Relaxed structures from a DFT study of SiH3SiHSiH3 adsorbed on Si-terminated tetragonal MoSi2(112)

They can include metastable forms and reference structures, such as a clean host or a free molecule. Learned potentials proposed many of the starting structures, and made any amorphous part.

A slab (H7Mo24Si63), relaxed in rev-vdW-DF2 with the first 48 atoms held:
94
Lattice="12.8556 0 0 -3.222 9.6417 0 0 0 25" pbc="T T F"
Si 3.178 3.18 6
Si 9.606 3.18 6
Si -0.039 6.394 6
Si 6.389 6.394 6
Si 3.172 9.608 6
Si 9.6 9.608 6
Si 5.609 2.397 6.673
Si 12.036 2.397 6.673
Si 2.392 5.611 6.673
Si 8.82 5.611 6.673
Si -0.825 8.825 6.673
Si 5.603 8.825 6.673
Mo 1.581 1.583 7.321
Mo 8.009 1.583 7.321
Mo 4.793 4.797 7.321
Mo 11.22 4.797 7.321
Mo 1.576 8.011 7.321
Mo 8.004 8.011 7.321
Si 3.982 0.769 7.968
Si 10.41 0.769 7.968
Si 0.765 3.983 7.968
Si 7.193 3.983 7.968
Si 3.977 7.197 7.968
Si 10.404 7.197 7.968
Si 3.196 3.199 8.641
Si 9.624 3.199 8.641
Si -0.02 6.413 8.641
Si 6.407 6.413 8.641
Si 3.191 9.627 8.641
Si 9.619 9.627 8.641
Mo 5.597 2.385 9.289
Mo 12.024 2.385 9.289
Mo 2.38 5.599 9.289
Mo 8.808 5.599 9.289
Mo -0.836 8.813 9.289
Mo 5.591 8.813 9.289
Si 1.57 1.571 9.937
Si 7.997 1.571 9.937
Si 4.781 4.785 9.937
Si 11.209 4.785 9.937
Si 1.564 7.999 9.937
Si 7.992 7.999 9.937
Si 4 0.787 10.609
Si 10.428 0.787 10.609
Si 0.784 4.001 10.609
Si 7.212 4.001 10.609
Si 3.995 7.215 10.609
Si 10.423 7.215 10.609
Mo 3.19 3.19 11.265
Mo 9.626 3.187 11.256
Mo -0.027 6.404 11.261
Mo 6.397 6.409 11.259
Mo 3.183 9.62 11.261
Mo 9.61 9.617 11.263
Si 12.034 2.404 11.848
Si 2.394 5.616 11.847
Si 8.824 5.615 11.845
Si -0.828 8.831 11.849
Si 5.598 8.836 11.845
Si 5.615 2.399 11.865
Si 1.59 1.572 12.733
Si 4.809 4.779 12.741
Si 11.229 4.785 12.731
Si 1.585 7.999 12.728
Si 8.012 7.997 12.721
Si 8.005 1.584 12.762
Mo 7.234 4.014 13.143
Mo 4.017 0.802 13.165
Mo 10.447 0.804 13.166
Mo 0.81 4.02 13.169
Mo -2.411 7.235 13.175
Mo 4.016 7.239 13.169
Si 3.234 3.145 13.862
Si 9.639 3.152 13.859
Si 6.425 6.348 13.861
Si -0.001 6.365 13.858
Si 3.192 9.601 13.851
Si 9.637 9.578 13.861
Si -0.621 2.309 14.32
Si 2.588 5.53 14.318
Si 8.973 5.531 14.31
Si -0.61 8.74 14.32
Si 5.81 8.722 14.311
Si 5.789 2.32 14.463
H 4.967 5.55 16.617
H 8.976 2.075 16.787
Si 5.842 2.465 16.812
H 7.294 5.261 17.247
H 4.605 9.618 17.209
H 4.653 1.79 17.433
Si 5.909 4.728 17.442
Si 7.834 1.441 17.516
H 5.543 4.884 18.884
H 8.052 1.621 18.985

A slab (H7Mo24Si63), relaxed in rev-vdW-DF2 with the first 48 atoms held:
94
Lattice="12.8556 0 0 -3.222 9.6417 0 0 0 25" pbc="T T F"
Si 3.178 3.18 6
Si 9.606 3.18 6
Si -0.039 6.394 6
Si 6.389 6.394 6
Si 3.172 9.608 6
Si 9.6 9.608 6
Si 5.609 2.397 6.673
Si 12.036 2.397 6.673
Si 2.392 5.611 6.673
Si 8.82 5.611 6.673
Si -0.825 8.825 6.673
Si 5.603 8.825 6.673
Mo 1.581 1.583 7.321
Mo 8.009 1.583 7.321
Mo 4.793 4.797 7.321
Mo 11.22 4.797 7.321
Mo 1.576 8.011 7.321
Mo 8.004 8.011 7.321
Si 3.982 0.769 7.968
Si 10.41 0.769 7.968
Si 0.765 3.983 7.968
Si 7.193 3.983 7.968
Si 3.977 7.197 7.968
Si 10.404 7.197 7.968
Si 3.196 3.199 8.641
Si 9.624 3.199 8.641
Si -0.02 6.413 8.641
Si 6.407 6.413 8.641
Si 3.191 9.627 8.641
Si 9.619 9.627 8.641
Mo 5.597 2.385 9.289
Mo 12.024 2.385 9.289
Mo 2.38 5.599 9.289
Mo 8.808 5.599 9.289
Mo -0.836 8.813 9.289
Mo 5.591 8.813 9.289
Si 1.57 1.571 9.937
Si 7.997 1.571 9.937
Si 4.781 4.785 9.937
Si 11.209 4.785 9.937
Si 1.564 7.999 9.937
Si 7.992 7.999 9.937
Si 4 0.787 10.609
Si 10.428 0.787 10.609
Si 0.784 4.001 10.609
Si 7.212 4.001 10.609
Si 3.995 7.215 10.609
Si 10.423 7.215 10.609
Mo 3.191 3.19 11.264
Mo 9.626 3.187 11.255
Mo -0.027 6.405 11.261
Mo 6.397 6.409 11.26
Mo 3.184 9.62 11.262
Mo 9.611 9.617 11.262
Si 12.034 2.403 11.848
Si 2.394 5.616 11.843
Si 8.824 5.616 11.844
Si -0.828 8.832 11.849
Si 5.599 8.834 11.847
Si 5.614 2.4 11.866
Si 1.589 1.571 12.732
Si 4.811 4.778 12.743
Si 11.23 4.786 12.729
Si 1.585 7.998 12.726
Si 8.01 7.996 12.724
Si 8.007 1.584 12.755
Mo 7.235 4.013 13.143
Mo 4.018 0.802 13.166
Mo 10.447 0.803 13.166
Mo 0.808 4.02 13.166
Mo -2.411 7.235 13.174
Mo 4.017 7.239 13.171
Si 3.232 3.141 13.86
Si 9.641 3.152 13.855
Si 6.425 6.347 13.865
Si -0.001 6.364 13.859
Si 3.193 9.597 13.851
Si 9.638 9.579 13.861
Si -0.622 2.31 14.321
Si 2.591 5.524 14.309
Si 8.975 5.53 14.308
Si -0.607 8.738 14.32
Si 5.808 8.726 14.318
Si 5.82 2.296 14.465
H 5.2 5.522 16.704
H 8.996 1.748 16.795
Si 5.858 2.436 16.813
H 8.542 4.091 17.234
H 3.207 4.213 17.187
H 5.265 1.206 17.44
Si 8.086 2.693 17.515
Si 4.671 4.35 17.47
H 4.847 4.623 18.93
H 8.203 2.449 18.985

A slab (H7Mo24Si63), relaxed in rev-vdW-DF2 with the first 48 atoms held:
94
Lattice="12.8556 0 0 -3.222 9.6417 0 0 0 25" pbc="T T F"
Si 3.178 3.18 6
Si 9.606 3.18 6
Si -0.039 6.394 6
Si 6.389 6.394 6
Si 3.172 9.608 6
Si 9.6 9.608 6
Si 5.609 2.397 6.673
Si 12.036 2.397 6.673
Si 2.392 5.611 6.673
Si 8.82 5.611 6.673
Si -0.825 8.825 6.673
Si 5.603 8.825 6.673
Mo 1.581 1.583 7.321
Mo 8.009 1.583 7.321
Mo 4.793 4.797 7.321
Mo 11.22 4.797 7.321
Mo 1.576 8.011 7.321
Mo 8.004 8.011 7.321
Si 3.982 0.769 7.968
Si 10.41 0.769 7.968
Si 0.765 3.983 7.968
Si 7.193 3.983 7.968
Si 3.977 7.197 7.968
Si 10.404 7.197 7.968
Si 3.196 3.199 8.641
Si 9.624 3.199 8.641
Si -0.02 6.413 8.641
Si 6.407 6.413 8.641
Si 3.191 9.627 8.641
Si 9.619 9.627 8.641
Mo 5.597 2.385 9.289
Mo 12.024 2.385 9.289
Mo 2.38 5.599 9.289
Mo 8.808 5.599 9.289
Mo -0.836 8.813 9.289
Mo 5.591 8.813 9.289
Si 1.57 1.571 9.937
Si 7.997 1.571 9.937
Si 4.781 4.785 9.937
Si 11.209 4.785 9.937
Si 1.564 7.999 9.937
Si 7.992 7.999 9.937
Si 4 0.787 10.609
Si 10.428 0.787 10.609
Si 0.784 4.001 10.609
Si 7.212 4.001 10.609
Si 3.995 7.215 10.609
Si 10.423 7.215 10.609
Mo 3.191 3.191 11.264
Mo 9.626 3.187 11.257
Mo -0.027 6.404 11.262
Mo 6.397 6.41 11.259
Mo 3.185 9.62 11.262
Mo 9.61 9.617 11.264
Si 12.033 2.405 11.849
Si 2.394 5.616 11.849
Si 8.825 5.615 11.845
Si -0.829 8.831 11.845
Si 5.599 8.833 11.848
Si 5.613 2.4 11.867
Si 1.59 1.571 12.732
Si 4.812 4.78 12.738
Si 11.229 4.785 12.734
Si 1.586 7.997 12.726
Si 8.01 7.997 12.721
Si 8.008 1.585 12.752
Mo 7.234 4.013 13.142
Mo 4.016 0.801 13.157
Mo 10.446 0.804 13.17
Mo 0.811 4.02 13.167
Mo -2.412 7.234 13.174
Mo 4.016 7.238 13.172
Si 3.189 9.599 13.849
Si 3.238 3.138 13.859
Si 9.64 3.154 13.859
Si 0.001 6.362 13.859
Si 6.426 6.351 13.86
Si 9.636 9.574 13.864
Si -0.607 2.301 14.321
Si 2.599 5.517 14.321
Si 8.968 5.534 14.31
Si -0.607 8.736 14.31
Si 5.803 8.728 14.319
Si 5.81 2.299 14.466
H 5.097 5.547 16.61
H 2.511 2.331 16.827
Si 5.685 2.432 16.819
H 7.409 5.094 17.199
H 3.488 0.16 17.31
H 6.791 1.61 17.422
Si 5.992 4.676 17.437
Si 3.608 1.629 17.566
H 5.665 4.896 18.88
H 3.429 1.879 19.03

A slab (H7Mo24Si63), relaxed in rev-vdW-DF2 with the first 48 atoms held:
94
Lattice="12.8556 0 0 -3.222 9.6417 0 0 0 25" pbc="T T F"
Si 3.178 3.18 6
Si 9.606 3.18 6
Si -0.039 6.394 6
Si 6.389 6.394 6
Si 3.172 9.608 6
Si 9.6 9.608 6
Si 5.609 2.397 6.673
Si 12.036 2.397 6.673
Si 2.392 5.611 6.673
Si 8.82 5.611 6.673
Si -0.825 8.825 6.673
Si 5.603 8.825 6.673
Mo 1.581 1.583 7.321
Mo 8.009 1.583 7.321
Mo 4.793 4.797 7.321
Mo 11.22 4.797 7.321
Mo 1.576 8.011 7.321
Mo 8.004 8.011 7.321
Si 3.982 0.769 7.968
Si 10.41 0.769 7.968
Si 0.765 3.983 7.968
Si 7.193 3.983 7.968
Si 3.977 7.197 7.968
Si 10.404 7.197 7.968
Si 3.196 3.199 8.641
Si 9.624 3.199 8.641
Si -0.02 6.413 8.641
Si 6.407 6.413 8.641
Si 3.191 9.627 8.641
Si 9.619 9.627 8.641
Mo 5.597 2.385 9.289
Mo 12.024 2.385 9.289
Mo 2.38 5.599 9.289
Mo 8.808 5.599 9.289
Mo -0.836 8.813 9.289
Mo 5.591 8.813 9.289
Si 1.57 1.571 9.937
Si 7.997 1.571 9.937
Si 4.781 4.785 9.937
Si 11.209 4.785 9.937
Si 1.564 7.999 9.937
Si 7.992 7.999 9.937
Si 4 0.787 10.609
Si 10.428 0.787 10.609
Si 0.784 4.001 10.609
Si 7.212 4.001 10.609
Si 3.995 7.215 10.609
Si 10.423 7.215 10.609
Mo 3.19 3.19 11.264
Mo 9.626 3.187 11.254
Mo -0.026 6.404 11.261
Mo 6.397 6.409 11.258
Mo 3.184 9.619 11.261
Mo 9.61 9.618 11.263
Si 12.033 2.405 11.848
Si 2.394 5.616 11.844
Si 8.825 5.615 11.847
Si -0.828 8.831 11.849
Si 5.598 8.835 11.846
Si 5.615 2.399 11.865
Si 1.589 1.571 12.732
Si 4.811 4.778 12.743
Si 11.229 4.786 12.731
Si 1.585 7.998 12.728
Si 8.012 7.997 12.721
Si 8.007 1.584 12.758
Mo 7.235 4.013 13.142
Mo 4.017 0.802 13.163
Mo 10.447 0.804 13.168
Mo 0.81 4.021 13.168
Mo -2.412 7.234 13.174
Mo 4.018 7.238 13.173
Si 3.233 3.141 13.86
Si 9.641 3.155 13.855
Si 6.428 6.347 13.86
Si -0.002 6.364 13.859
Si 3.191 9.598 13.85
Si 9.637 9.577 13.862
Si -0.617 2.306 14.32
Si 2.591 5.526 14.312
Si 8.971 5.53 14.314
Si -0.609 8.739 14.319
Si 5.814 8.722 14.315
Si 5.806 2.305 14.463
Si 5.809 2.401 16.817
H 5.867 5.584 16.785
H 8.956 2.898 16.879
H 8.385 0.563 17.218
H 3.632 4.712 17.162
H 4.889 1.359 17.389
Si 5.08 4.527 17.495
Si 7.997 1.968 17.554
H 8.118 2.16 19.032
H 5.256 4.717 18.968

A slab (H7Mo24Si63), relaxed in rev-vdW-DF2 with the first 48 atoms held:
94
Lattice="12.8556 0 0 -3.222 9.6417 0 0 0 25" pbc="T T F"
Si 3.178 3.18 6
Si 9.606 3.18 6
Si -0.039 6.394 6
Si 6.389 6.394 6
Si 3.172 9.608 6
Si 9.6 9.608 6
Si 5.609 2.397 6.673
Si 12.036 2.397 6.673
Si 2.392 5.611 6.673
Si 8.82 5.611 6.673
Si -0.825 8.825 6.673
Si 5.603 8.825 6.673
Mo 1.581 1.583 7.321
Mo 8.009 1.583 7.321
Mo 4.793 4.797 7.321
Mo 11.22 4.797 7.321
Mo 1.576 8.011 7.321
Mo 8.004 8.011 7.321
Si 3.982 0.769 7.968
Si 10.41 0.769 7.968
Si 0.765 3.983 7.968
Si 7.193 3.983 7.968
Si 3.977 7.197 7.968
Si 10.404 7.197 7.968
Si 3.196 3.199 8.641
Si 9.624 3.199 8.641
Si -0.02 6.413 8.641
Si 6.407 6.413 8.641
Si 3.191 9.627 8.641
Si 9.619 9.627 8.641
Mo 5.597 2.385 9.289
Mo 12.024 2.385 9.289
Mo 2.38 5.599 9.289
Mo 8.808 5.599 9.289
Mo -0.836 8.813 9.289
Mo 5.591 8.813 9.289
Si 1.57 1.571 9.937
Si 7.997 1.571 9.937
Si 4.781 4.785 9.937
Si 11.209 4.785 9.937
Si 1.564 7.999 9.937
Si 7.992 7.999 9.937
Si 4 0.787 10.609
Si 10.428 0.787 10.609
Si 0.784 4.001 10.609
Si 7.212 4.001 10.609
Si 3.995 7.215 10.609
Si 10.423 7.215 10.609
Mo 3.187 3.19 11.263
Mo 9.618 3.191 11.263
Mo -0.019 6.401 11.255
Mo 6.401 6.405 11.264
Mo 3.185 9.618 11.263
Mo 9.608 9.623 11.259
Si 5.604 2.403 11.844
Si 12.031 2.407 11.845
Si 2.389 5.618 11.848
Si -0.82 8.829 11.847
Si 5.605 8.831 11.848
Si 8.827 5.611 11.865
Si 1.587 1.568 12.724
Si 8.021 1.57 12.729
Si 4.8 4.785 12.73
Si 1.584 7.999 12.731
Si 8.021 7.994 12.737
Si 11.217 4.798 12.76
Mo -2.411 7.228 13.144
Mo 4.021 0.806 13.174
Mo 10.451 0.81 13.177
Mo 0.803 4.019 13.167
Mo 7.227 4.015 13.156
Mo 4.021 7.234 13.169
Si 3.213 3.148 13.862
Si 9.62 3.178 13.854
Si -0.004 6.365 13.856
Si 6.444 6.353 13.859
Si 3.21 9.576 13.86
Si 9.64 9.562 13.863
Si -0.609 2.297 14.312
Si 5.828 2.307 14.308
Si 2.597 5.517 14.321
Si -0.667 8.737 14.314
Si 5.806 8.736 14.319
Si 8.991 5.541 14.462
Si 8.973 5.574 16.816
H -0.692 5.764 16.82
H 7.679 2.702 17.182
H 11.352 3.513 17.23
H 5.995 4.457 17.166
H 8.673 6.972 17.281
Si 11.122 4.96 17.534
Si 7.36 4.086 17.651
H -1.569 5.169 19.005
H 7.359 4.09 19.147
